Relaxed crystal structures

Mg13Cd7Zn14SiSe35 (P1), relaxed in HSEsol:
{"group": "P1", "cell": {"a": 13.637, "b": 12.327, "c": 12.454, "alpha": 92.98, "beta": 96.32, "gamma": 56.7}, "sites": [["Si", "1a", 0.7931, 0.4146, 0.0008], ["Mg", "1a", 0.0832, 0.4009, 0.1421], ["Mg", "1a", 0.3698, 0.4018, 0.2857], ["Mg", "1a", 0.6566, 0.4017, 0.4282], ["Mg", "1a", 0.9436, 0.3993, 0.5714], ["Mg", "1a", 0.2297, 0.4005, 0.714], ["Mg", "1a", 0.5176, 0.3998, 0.8578], ["Mg", "1a", 0.1989, 0.6031, -0.0004], ["Mg", "1a", 0.4766, 0.6076, 0.1481], ["Mg", "1a", 0.7681, 0.6085, 0.2939], ["Mg", "1a", 0.0567, 0.6, 0.4281], ["Mg", "1a", 0.343, 0.6008, 0.5711], ["Mg", "1a", 0.6315, 0.5971, 0.7168], ["Mg", "1a", 0.9146, 0.5966, 0.8592], ["Cd", "1a", 1.0015, -0.0002, -0.0008], ["Cd", "1a", 0.2866, 0.0001, 0.1464], ["Cd", "1a", 0.5704, 0.0026, 0.288], ["Cd", "1a", 0.8539, 0.0005, 0.4294], ["Cd", "1a", 0.1419, -0.0009, 0.5704], ["Cd", "1a", 0.4304, -0.0028, 0.7173], ["Cd", "1a", 0.7145, -0.0013, 0.8624], ["Zn", "1a", 0.5942, 0.8078, 0.006], ["Zn", "1a", 0.8838, 0.8018, 0.1429], ["Zn", "1a", 0.1651, 0.8055, 0.2877], ["Zn", "1a", 0.4563, 0.8026, 0.4312], ["Zn", "1a", 0.7426, 0.8033, 0.577], ["Zn", "1a", 0.0295, 0.7982, 0.7146], ["Zn", "1a", 0.3163, 0.7982, 0.8574], ["Zn", "1a", 0.3974, 0.2057, 0.0005], ["Zn", "1a", 0.6855, 0.2031, 0.1417], ["Zn", "1a", 0.97, 0.2038, 0.2838], ["Zn", "1a", 0.2574, 0.1995, 0.4299], ["Zn", "1a", 0.5425, 0.2, 0.5729], ["Zn", "1a", 0.8336, 0.1909, 0.7107], ["Zn", "1a", 0.1215, 0.1909, 0.8542], ["Se", "1a", 0.4636, 0.009, 0.0988], ["Se", "1a", 0.753, 0.0018, 0.2382], ["Se", "1a", 0.0336, 0.0047, 0.3818], ["Se", "1a", 0.3246, 0.0001, 0.5281], ["Se", "1a", 0.6111, 0.0011, 0.6725], ["Se", "1a", 0.8977, -0.0046, 0.8117], ["Se", "1a", 0.1864, -0.0047, 0.9555], ["Se", "1a", 0.8598, 0.2096, 0.1074], ["Se", "1a", 0.1452, 0.205, 0.2585], ["Se", "1a", 0.4301, 0.2059, 0.4021], ["Se", "1a", 0.7157, 0.2041, 0.5423], ["Se", "1a", 0.0044, 0.2013, 0.6854], ["Se", "1a", 0.2909, 0.2031, 0.8284], ["Se", "1a", 0.5741, 0.205, 0.9724], ["Se", "1a", 0.0625, 0.7968, 0.1152], ["Se", "1a", 0.3429, 0.8005, 0.2636], ["Se", "1a", 0.6337, 0.802, 0.4082], ["Se", "1a", 0.9218, 0.7943, 0.544], ["Se", "1a", 0.2075, 0.7943, 0.6867], ["Se", "1a", 0.4958, 0.7918, 0.832], ["Se", "1a", 0.7777, 0.7921, 0.9736], ["Se", "1a", 0.6388, 0.6381, 0.1262], ["Se", "1a", 0.9466, 0.6069, 0.2466], ["Se", "1a", 0.2324, 0.6079, 0.39], ["Se", "1a", 0.5207, 0.6062, 0.5346], ["Se", "1a", 0.8067, 0.6048, 0.6766], ["Se", "1a", 0.0904, 0.6045, 0.8191], ["Se", "1a", 0.3782, 0.6046, 0.9618], ["Se", "1a", 0.2654, 0.3967, 0.1039], ["Se", "1a", 0.5541, 0.3932, 0.2469], ["Se", "1a", 0.8401, 0.3939, 0.3896], ["Se", "1a", 0.1267, 0.3924, 0.5329], ["Se", "1a", 0.4136, 0.3933, 0.6766], ["Se", "1a", 0.708, 0.3817, 0.8187], ["Se", "1a", 0.9865, 0.381, 0.9583]]}

Mg11Cd6Zn12GeSe30 (P1), relaxed in HSEsol:
{"group": "P1", "cell": {"a": 8.222, "b": 13.707, "c": 17.654, "alpha": 129.94, "beta": 90.02, "gamma": 98.65}, "sites": [["Ge", "1a", 0.1026, 0.405, 0.2047], ["Mg", "1a", 0.6004, 0.3996, 0.1999], ["Mg", "1a", 0.0998, 0.4006, 0.5336], ["Mg", "1a", 0.6002, 0.4004, 0.5339], ["Mg", "1a", 0.1002, 0.4001, 0.8666], ["Mg", "1a", 0.6003, 0.4001, 0.8664], ["Mg", "1a", 0.4012, 0.601, 0.1329], ["Mg", "1a", 0.8996, 0.6012, 0.1329], ["Mg", "1a", 0.4033, 0.6028, 0.4706], ["Mg", "1a", 0.8968, 0.6035, 0.4712], ["Mg", "1a", 0.4001, 0.6019, 0.801], ["Mg", "1a", 0.8998, 0.599, 0.7998], ["Cd", "1a", 0.0004, -0.0024, 0], ["Cd", "1a", 0.4994, 0.0016, 0.003], ["Cd", "1a", -0.0003, -0.0001, 0.3353], ["Cd", "1a", 0.4996, -0.0013, 0.3357], ["Cd", "1a", 0, -0.0005, 0.6674], ["Cd", "1a", 0.4995, -0.0026, 0.6653], ["Zn", "1a", 0.2007, 0.8063, 0.4042], ["Zn", "1a", 0.7002, 0.7998, 0.4003], ["Zn", "1a", 0.2002, 0.8013, 0.7347], ["Zn", "1a", 0.7004, 0.8032, 0.7376], ["Zn", "1a", 0.2002, 0.8012, 0.068], ["Zn", "1a", 0.7004, 0.8019, 0.0678], ["Zn", "1a", 0.3009, 0.1977, 0.2679], ["Zn", "1a", 0.7975, 0.1979, 0.2678], ["Zn", "1a", 0.3006, 0.2027, 0.6015], ["Zn", "1a", 0.7998, 0.1984, 0.5996], ["Zn", "1a", 0.3008, 0.1956, 0.9291], ["Zn", "1a", 0.7982, 0.1962, 0.9298], ["Se", "1a", 0.2503, -0.0016, 0.2435], ["Se", "1a", 0.7486, -0.0012, 0.2435], ["Se", "1a", 0.2505, 0.0048, 0.5782], ["Se", "1a", 0.7504, -0.0014, 0.5748], ["Se", "1a", 0.2505, 0, 0.9097], ["Se", "1a", 0.7498, 0.0017, 0.9118], ["Se", "1a", 0.049, 0.1967, 0.1915], ["Se", "1a", 0.5508, 0.2052, 0.1934], ["Se", "1a", 0.051, 0.2051, 0.5256], ["Se", "1a", 0.5514, 0.2047, 0.5257], ["Se", "1a", 0.0512, 0.2041, 0.858], ["Se", "1a", 0.5513, 0.2021, 0.8554], ["Se", "1a", 0.4475, 0.7934, 0.3209], ["Se", "1a", 0.9488, 0.7944, 0.3207], ["Se", "1a", 0.4509, 0.7973, 0.6572], ["Se", "1a", 0.9473, 0.7982, 0.6578], ["Se", "1a", 0.4486, 0.7966, 0.9884], ["Se", "1a", 0.9487, 0.7938, 0.9871], ["Se", "1a", 0.1552, 0.6249, 0.4016], ["Se", "1a", 0.651, 0.6059, 0.3843], ["Se", "1a", 0.1514, 0.6071, 0.718], ["Se", "1a", 0.6517, 0.6071, 0.7185], ["Se", "1a", 0.1518, 0.6067, 0.051], ["Se", "1a", 0.6519, 0.6077, 0.0505], ["Se", "1a", 0.3483, 0.3929, 0.4445], ["Se", "1a", 0.8478, 0.3932, 0.4445], ["Se", "1a", 0.3488, 0.3952, 0.7786], ["Se", "1a", 0.8483, 0.3917, 0.7769], ["Se", "1a", 0.355, 0.3905, 0.1055], ["Se", "1a", 0.8426, 0.3911, 0.1065]]}

Mg13Cd7Zn14SnSe35 (P1), relaxed in HSE06:
{"group": "P1", "cell": {"a": 13.821, "b": 12.505, "c": 12.603, "alpha": 93.15, "beta": 96.09, "gamma": 56.55}, "sites": [["Sn", "1a", 0.7913, 0.4136, 0.0023], ["Mg", "1a", 0.0894, 0.4008, 0.1453], ["Mg", "1a", 0.3724, 0.4012, 0.2874], ["Mg", "1a", 0.6569, 0.4009, 0.4282], ["Mg", "1a", 0.942, 0.4003, 0.5724], ["Mg", "1a", 0.2269, 0.4009, 0.713], ["Mg", "1a", 0.5109, 0.4007, 0.8541], ["Mg", "1a", 0.201, 0.6004, 0], ["Mg", "1a", 0.4773, 0.6062, 0.1477], ["Mg", "1a", 0.7702, 0.6061, 0.2951], ["Mg", "1a", 0.0573, 0.5993, 0.4288], ["Mg", "1a", 0.3428, 0.6, 0.5711], ["Mg", "1a", 0.6268, 0.6025, 0.7101], ["Mg", "1a", 0.9165, 0.6017, 0.8563], ["Cd", "1a", 0.0029, -0.0052, 0.0002], ["Cd", "1a", 0.2836, 0.0021, 0.1449], ["Cd", "1a", 0.5684, 0.0007, 0.2885], ["Cd", "1a", 0.8549, -0.002, 0.4285], ["Cd", "1a", 0.1431, -0.0006, 0.5743], ["Cd", "1a", 0.4306, -0.0016, 0.7162], ["Cd", "1a", 0.7142, 0.0006, 0.8608], ["Zn", "1a", 0.5942, 0.8101, 0.0033], ["Zn", "1a", 0.8848, 0.7989, 0.1431], ["Zn", "1a", 0.1673, 0.8022, 0.2882], ["Zn", "1a", 0.4545, 0.803, 0.4293], ["Zn", "1a", 0.7434, 0.802, 0.5759], ["Zn", "1a", 0.0302, 0.7998, 0.7144], ["Zn", "1a", 0.3164, 0.7988, 0.8584], ["Zn", "1a", 0.3985, 0.2052, 0.0005], ["Zn", "1a", 0.6844, 0.1981, 0.1452], ["Zn", "1a", 0.9729, 0.1985, 0.2904], ["Zn", "1a", 0.2562, 0.2008, 0.4302], ["Zn", "1a", 0.542, 0.2002, 0.5718], ["Zn", "1a", 0.8303, 0.1942, 0.7087], ["Zn", "1a", 0.1208, 0.1949, 0.855], ["Se", "1a", 0.4624, 0.009, 0.0984], ["Se", "1a", 0.7518, -0.0027, 0.2399], ["Se", "1a", 0.0375, -0.0003, 0.3866], ["Se", "1a", 0.3243, 0.0012, 0.5277], ["Se", "1a", 0.6117, 0.0012, 0.6712], ["Se", "1a", 0.8972, -0.0015, 0.8113], ["Se", "1a", 0.1836, -0.0016, 0.9544], ["Se", "1a", 0.8643, 0.1927, 0.1207], ["Se", "1a", 0.1438, 0.2066, 0.259], ["Se", "1a", 0.4292, 0.2065, 0.4014], ["Se", "1a", 0.7154, 0.2034, 0.5395], ["Se", "1a", 0.0026, 0.2044, 0.6869], ["Se", "1a", 0.2916, 0.2043, 0.8279], ["Se", "1a", 0.5741, 0.2068, 0.9724], ["Se", "1a", 0.0645, 0.7922, 0.1159], ["Se", "1a", 0.343, 0.8006, 0.2607], ["Se", "1a", 0.6338, 0.7995, 0.4076], ["Se", "1a", 0.9229, 0.7931, 0.5444], ["Se", "1a", 0.2095, 0.7934, 0.6875], ["Se", "1a", 0.4954, 0.793, 0.8308], ["Se", "1a", 0.778, 0.7936, 0.9724], ["Se", "1a", 0.6393, 0.6396, 0.126], ["Se", "1a", 0.9475, 0.6052, 0.2483], ["Se", "1a", 0.233, 0.606, 0.3911], ["Se", "1a", 0.5178, 0.6073, 0.5307], ["Se", "1a", 0.8058, 0.6057, 0.6776], ["Se", "1a", 0.0929, 0.6064, 0.8189], ["Se", "1a", 0.3786, 0.6048, 0.9627], ["Se", "1a", 0.27, 0.3966, 0.1065], ["Se", "1a", 0.5546, 0.3942, 0.2476], ["Se", "1a", 0.8396, 0.3943, 0.3914], ["Se", "1a", 0.1237, 0.3942, 0.5333], ["Se", "1a", 0.4087, 0.3941, 0.6741], ["Se", "1a", 0.6898, 0.3912, 0.8014], ["Se", "1a", 0.9986, 0.3908, 0.959]]}
